Relaxed structures from a DFT study of these cases:
- SiH3(NSi2H6) adsorbed on methylated amorphous SiO2 (a model of SiOCH), with 2.8 Si-CH3 and 1.4 OH per nm²
- the reaction O-H* + SiH3(NSi2H6) → O-SiH3* + disilazane on methylated amorphous SiO2 (a model of SiOCH), with 2.8 Si-CH3 and 1.4 OH per nm²
- the reaction O-H* + SiH3(NSi2H6) → O-SiH2(NSi2H6)* + H2 on methylated amorphous SiO2 (a model of SiOCH), with 2.8 Si-CH3 and 1.4 OH per nm²

They can include metastable forms and reference structures, such as a clean host or a free molecule. Learned potentials proposed many of the starting structures, and made any amorphous part.

A slab (C4H20O56Si29), relaxed in r2SCAN+rVV10 with the first 34 atoms held:
109
Lattice="12.0481 0 0 -0.1842 12.0409 0 0 0 30" pbc="T T F"
H 6.495 8.504 6
H 1.397 2.37 6.221
H 5.891 4.253 6.189
H 11.44 11.547 6.236
O 0.269 11.59 6.618
O 0.771 2.226 6.933
O 8.161 3.645 7.092
H 10.634 4.226 7.212
Si 6.606 3.958 7.436
Si 6.571 8.685 7.449
Si 0.771 0.764 7.654
O 7.192 10.182 7.744
H 2.94 4.14 7.884
Si 9.444 3.98 8.027
O 5.941 2.668 8.148
O 7.549 7.546 8.092
O 5.076 8.57 8.086
O 2.237 0.405 8.21
O 6.488 5.182 8.481
O 9.145 0.083 8.704
O 11.695 0.874 8.784
O 9.067 5.368 8.81
O 3.884 10.753 8.875
O 9.703 2.679 8.951
Si 7.654 6.183 8.968
Si 7.948 10.878 9
Si 3.326 0.06 9.346
Si 10.2 1.178 9.301
Si 4.285 9.267 9.312
O 8.806 9.659 9.647
O 2.968 8.441 9.835
O 6.863 11.426 10.101
O 5.329 9.28 10.562
O 2.308 11.819 10.685
Si 3.015 4.299 9.331
O 3.013 5.893 9.468
O 4.473 1.163 9.661
Si 5.366 2.514 9.669
O 4.384 3.745 9.99
O 1.802 3.599 10.15
O 7.307 6.462 10.517
Si 2.85 7.024 10.58
O 6.536 2.623 10.808
O 10.323 1.087 10.904
Si 9.205 9.481 11.212
O 1.407 6.792 11.287
O 11.725 3.261 11.54
O 10.683 10.025 11.477
O 4.136 7.032 11.582
Si 1.298 3.315 11.666
O 9.02 7.968 11.719
Si 7.093 11.465 11.714
Si 10.465 2.334 11.926
O 9.038 3.155 11.869
Si 4.968 8.401 11.919
Si 7.577 2.411 12.036
Si 7.675 7.091 11.952
Si 2.006 0.293 12.134
O 7.932 0.845 12.07
O 8.179 10.352 12.095
O 1.964 1.928 12.213
O 0.316 11.83 12.334
O 6.409 7.963 12.517
O 1.682 4.575 12.644
O 5.863 11.261 12.74
Si 1.155 6.124 12.75
Si 11.434 10.603 12.784
O 3.976 9.248 12.869
O 8.007 5.963 13.035
O 0.268 9.352 13.295
O 2.739 11.615 13.259
O 10.757 1.819 13.417
O 11.692 6.13 13.351
O 7.07 2.764 13.536
O 1.927 7.171 13.74
H 9.197 3.881 13.75
O 10.392 11.239 13.873
Si 3.353 10.28 13.959
Si 1.134 8.478 14.353
Si 5.965 11.242 14.407
Si 10.318 0.689 14.492
O 9.16 4.273 14.633
Si 8.498 5.771 14.578
H 7.073 9.115 14.694
H 8.281 10.39 14.728
O 6.23 0.725 14.92
O 8.783 1.039 14.854
Si 7.371 1.871 14.907
Si 11.303 6.48 14.933
O 2.264 9.499 14.882
O 4.532 10.712 14.949
O 9.711 6.798 14.967
C 7.276 10.128 15.046
H 6.22 5.473 15.419
O 0.062 7.847 15.387
H 11.433 4.159 15.703
C 7.089 6.059 15.721
H 6.81 7.114 15.685
O 11.257 0.753 15.809
H 0.887 5.045 16.038
C 11.844 5.11 16.039
H 7.238 10.126 16.138
H 11.179 1.518 16.38
C 7.201 2.778 16.493
H 6.276 3.353 16.526
H 8.038 3.437 16.704
H 7.333 5.817 16.755
H 11.525 5.291 17.068
H 7.141 2.02 17.279

A slab (C4H27NO56Si32), relaxed in r2SCAN+rVV10 with the first 34 atoms held:
120
Lattice="12.0481 0 0 -0.1842 12.0409 0 0 0 30" pbc="T T F"
H 6.495 8.504 6
H 1.397 2.37 6.221
H 5.891 4.253 6.189
H 11.44 11.547 6.236
O 0.269 11.59 6.618
O 0.771 2.226 6.933
O 8.161 3.645 7.092
H 10.634 4.226 7.212
Si 6.606 3.958 7.436
Si 6.571 8.685 7.449
Si 0.771 0.764 7.654
O 7.192 10.182 7.744
H 2.94 4.14 7.884
Si 9.444 3.98 8.027
O 5.941 2.668 8.148
O 7.549 7.546 8.092
O 5.076 8.57 8.086
O 2.237 0.405 8.21
O 6.488 5.182 8.481
O 9.145 0.083 8.704
O 11.695 0.874 8.784
O 9.067 5.368 8.81
O 3.884 10.753 8.875
O 9.703 2.679 8.951
Si 7.654 6.183 8.968
Si 7.948 10.878 9
Si 3.326 0.06 9.346
Si 10.2 1.178 9.301
Si 4.285 9.267 9.312
O 8.806 9.659 9.647
O 2.968 8.441 9.835
O 6.863 11.426 10.101
O 5.329 9.28 10.562
O 2.308 11.819 10.685
Si 3.014 4.299 9.33
O 3.014 5.893 9.464
O 4.473 1.163 9.662
Si 5.364 2.515 9.668
O 4.38 3.744 9.99
O 1.798 3.6 10.147
O 7.309 6.464 10.516
Si 2.85 7.022 10.578
O 6.537 2.631 10.802
O 10.323 1.088 10.905
Si 9.201 9.486 11.215
O 1.405 6.788 11.281
O 11.727 3.257 11.543
O 10.676 10.036 11.494
O 4.136 7.03 11.58
Si 1.299 3.313 11.664
O 9.019 7.972 11.72
Si 7.089 11.47 11.714
Si 10.464 2.335 11.928
O 9.038 3.158 11.871
Si 4.97 8.398 11.917
Si 7.573 2.418 12.032
Si 7.677 7.092 11.952
Si 2.007 0.291 12.133
O 7.926 0.852 12.062
O 8.175 10.357 12.098
O 1.97 1.926 12.207
O 0.314 11.838 12.341
O 6.41 7.964 12.517
O 1.686 4.573 12.64
Si 1.153 6.119 12.745
O 5.858 11.266 12.74
Si 11.43 10.615 12.8
O 3.979 9.245 12.867
O 8.006 5.963 13.033
O 11.692 6.126 13.346
O 0.265 9.366 13.313
O 2.737 11.608 13.258
O 10.755 1.826 13.422
O 7.053 2.774 13.527
H 9.209 3.888 13.749
O 1.925 7.169 13.73
O 10.402 11.258 13.901
Si 3.354 10.271 13.958
Si 1.133 8.47 14.352
Si 5.955 11.256 14.406
Si 10.289 0.718 14.504
O 9.149 4.271 14.634
Si 8.495 5.771 14.577
H 7.057 9.132 14.717
H 8.272 10.401 14.721
O 8.743 1.026 14.82
O 6.198 0.743 14.911
Si 7.348 1.882 14.899
Si 11.301 6.466 14.93
O 2.276 9.477 14.882
O 4.527 10.713 14.95
H 2.279 2.539 14.96
O 9.711 6.798 14.958
C 7.269 10.149 15.052
H 6.216 5.486 15.423
O 0.063 7.835 15.386
H 1.103 11.773 15.564
H 11.468 4.132 15.697
C 7.09 6.065 15.722
H 6.817 7.122 15.69
O 11.123 0.906 15.866
C 11.838 5.099 16.038
H 0.882 5.068 16.078
H 7.24 10.163 16.145
H 3.843 1.366 16.379
Si 2.687 2.293 16.364
C 7.197 2.783 16.488
H 6.295 3.394 16.52
Si 0.439 0.37 16.598
H 8.059 3.405 16.709
H 7.338 5.819 16.755
H 3.093 3.577 16.996
H 11.48 5.265 17.056
N 1.342 1.662 17.276
H 7.102 2.023 17.268
H -0.142 11.455 17.653
H 0.725 3.761 18.789
Si 0.99 2.303 18.85
H 11.838 1.605 19.371
H 2.127 2.087 19.781

A slab (C4H27NO56Si32), relaxed in r2SCAN+rVV10 with the first 34 atoms held:
120
Lattice="12.0481 0 0 -0.1842 12.0409 0 0 0 30" pbc="T T F"
H 6.495 8.504 6
H 1.397 2.37 6.221
H 5.891 4.253 6.189
H 11.44 11.547 6.236
O 0.269 11.59 6.618
O 0.771 2.226 6.933
O 8.161 3.645 7.092
H 10.634 4.226 7.212
Si 6.606 3.958 7.436
Si 6.571 8.685 7.449
Si 0.771 0.764 7.654
O 7.192 10.182 7.744
H 2.94 4.14 7.884
Si 9.444 3.98 8.027
O 5.941 2.668 8.148
O 7.549 7.546 8.092
O 5.076 8.57 8.086
O 2.237 0.405 8.21
O 6.488 5.182 8.481
O 9.145 0.083 8.704
O 11.695 0.874 8.784
O 9.067 5.368 8.81
O 3.884 10.753 8.875
O 9.703 2.679 8.951
Si 7.654 6.183 8.968
Si 7.948 10.878 9
Si 3.326 0.06 9.346
Si 10.2 1.178 9.301
Si 4.285 9.267 9.312
O 8.806 9.659 9.647
O 2.968 8.441 9.835
O 6.863 11.426 10.101
O 5.329 9.28 10.562
O 2.308 11.819 10.685
Si 3.015 4.298 9.331
O 3.006 5.892 9.47
O 4.472 1.165 9.662
Si 5.366 2.516 9.669
O 4.385 3.748 9.989
O 1.805 3.592 10.153
O 7.308 6.464 10.516
Si 2.849 7.024 10.582
O 6.536 2.629 10.808
O 10.326 1.088 10.903
Si 9.2 9.484 11.215
O 1.409 6.791 11.297
O 11.732 3.259 11.542
O 10.675 10.035 11.493
O 4.137 7.031 11.581
Si 1.303 3.312 11.669
O 9.021 7.97 11.719
Si 7.091 11.472 11.715
Si 10.467 2.337 11.923
O 9.041 3.161 11.863
Si 4.973 8.398 11.918
Si 7.58 2.417 12.033
Si 7.678 7.09 11.951
Si 2.004 0.29 12.132
O 7.936 0.851 12.059
O 8.172 10.354 12.098
O 1.97 1.925 12.22
O 0.311 11.839 12.338
O 6.413 7.964 12.516
O 1.69 4.571 12.646
O 5.86 11.28 12.744
Si 1.159 6.118 12.759
Si 11.435 10.609 12.796
O 3.989 9.241 12.878
O 8.003 5.961 13.033
O 2.734 11.595 13.247
O 0.277 9.361 13.297
O 10.753 1.825 13.415
O 11.7 6.117 13.366
O 7.075 2.766 13.535
H 9.22 3.895 13.745
O 1.93 7.169 13.746
O 10.413 11.248 13.904
Si 3.356 10.271 13.96
Si 1.135 8.476 14.354
Si 5.956 11.264 14.41
Si 10.311 0.711 14.499
O 9.167 4.281 14.629
Si 8.499 5.775 14.575
H 7.039 9.13 14.721
H 8.267 10.388 14.716
O 8.763 1.005 14.83
O 6.209 0.748 14.927
Si 7.373 1.874 14.907
Si 11.296 6.48 14.942
O 2.274 9.486 14.886
O 9.707 6.814 14.952
O 4.524 10.729 14.951
C 7.263 10.145 15.053
H 2.766 1.17 15.24
H 6.219 5.492 15.428
O 0.058 7.853 15.387
C 7.1 6.059 15.729
H 6.838 7.119 15.719
O 11.182 0.925 15.827
H 11.422 4.169 15.787
H 2.721 3.507 15.868
H 0.861 5.084 16.114
C 11.818 5.139 16.086
H 7.24 10.162 16.145
Si 2.738 2.112 16.378
H 0.841 11.381 16.36
C 7.243 2.78 16.494
H 6.349 3.402 16.531
H 8.115 3.394 16.702
H 7.354 5.793 16.756
Si 0.256 0.473 16.922
H 11.475 5.356 17.101
H 3.96 1.949 17.206
N 1.311 1.771 17.316
H 7.147 2.026 17.279
H 11.59 0.094 18.163
Si 0.981 2.72 18.735
H 1.791 3.961 18.655
H 11.589 3.065 18.805
H 1.348 1.997 19.978

A slab (C4H29NO56Si32), relaxed in r2SCAN+rVV10 with the first 34 atoms held:
122
Lattice="12.0481 0 0 -0.1842 12.0409 0 0 0 30" pbc="T T F"
H 6.495 8.504 6
H 1.397 2.37 6.221
H 5.891 4.253 6.189
H 11.44 11.547 6.236
O 0.269 11.59 6.618
O 0.771 2.226 6.933
O 8.161 3.645 7.092
H 10.634 4.226 7.212
Si 6.606 3.958 7.436
Si 6.571 8.685 7.449
Si 0.771 0.764 7.654
O 7.192 10.182 7.744
H 2.94 4.14 7.884
Si 9.444 3.98 8.027
O 5.941 2.668 8.148
O 7.549 7.546 8.092
O 5.076 8.57 8.086
O 2.237 0.405 8.21
O 6.488 5.182 8.481
O 9.145 0.083 8.704
O 11.695 0.874 8.784
O 9.067 5.368 8.81
O 3.884 10.753 8.875
O 9.703 2.679 8.951
Si 7.654 6.183 8.968
Si 7.948 10.878 9
Si 3.326 0.06 9.346
Si 10.2 1.178 9.301
Si 4.285 9.267 9.312
O 8.806 9.659 9.647
O 2.968 8.441 9.835
O 6.863 11.426 10.101
O 5.329 9.28 10.562
O 2.308 11.819 10.685
Si 3.012 4.298 9.331
O 3.008 5.892 9.466
O 4.473 1.164 9.662
Si 5.364 2.515 9.668
O 4.381 3.745 9.99
O 1.8 3.597 10.151
O 7.31 6.461 10.517
Si 2.85 7.023 10.578
O 6.537 2.629 10.803
O 10.321 1.087 10.905
Si 9.203 9.485 11.214
O 1.407 6.793 11.288
O 11.728 3.256 11.547
O 10.679 10.034 11.492
O 4.139 7.028 11.577
Si 1.3 3.313 11.668
O 9.021 7.971 11.719
Si 7.09 11.468 11.714
Si 10.463 2.334 11.928
O 9.037 3.157 11.869
Si 4.972 8.396 11.916
Si 7.573 2.418 12.033
Si 7.68 7.089 11.952
Si 2.006 0.293 12.133
O 7.924 0.85 12.071
O 8.178 10.357 12.097
O 1.971 1.928 12.214
O 0.314 11.838 12.341
O 6.413 7.96 12.516
O 1.684 4.575 12.643
Si 1.155 6.122 12.75
O 5.859 11.258 12.737
Si 11.433 10.614 12.798
O 3.982 9.236 12.873
O 8.012 5.96 13.034
O 2.745 11.601 13.242
O 0.27 9.364 13.307
O 10.748 1.822 13.423
O 11.693 6.127 13.351
O 7.056 2.778 13.528
O 1.926 7.171 13.739
H 9.208 3.88 13.761
O 10.401 11.252 13.896
Si 3.357 10.274 13.952
Si 1.131 8.474 14.355
Si 5.961 11.249 14.403
Si 10.292 0.703 14.5
O 9.151 4.27 14.644
Si 8.494 5.77 14.58
H 7.072 9.128 14.686
O 8.755 1.049 14.843
H 8.278 10.405 14.753
O 6.206 0.737 14.904
Si 7.345 1.885 14.9
Si 11.301 6.474 14.933
O 2.273 9.486 14.883
O 4.528 10.718 14.946
O 9.71 6.796 14.963
C 7.268 10.138 15.051
H 6.224 5.459 15.436
O 0.06 7.841 15.388
H 1.871 0.174 15.713
H 11.456 4.149 15.69
C 7.085 6.065 15.719
H 6.789 7.114 15.659
O 11.188 0.796 15.848
C 11.843 5.105 16.039
H 0.886 5.058 16.061
H 7.209 10.124 16.142
H 11.023 1.531 16.442
C 7.168 2.781 16.49
H 6.226 3.329 16.533
H 7.987 3.462 16.701
H 7.336 5.854 16.76
H 0.392 10.564 16.967
Si 1.403 11.64 17.048
H 11.5 5.273 17.063
H 4.17 8.744 17.122
H 4.175 1.25 17.196
H 7.134 2.018 17.273
N 2.857 10.99 17.748
H 1.866 8.557 17.847
H 5.458 11.449 17.805
H 1.095 0.702 17.919
Si 3.133 9.305 18.027
Si 4.331 0.059 18.068
H 3.623 9.107 19.418
H 4.335 0.514 19.483
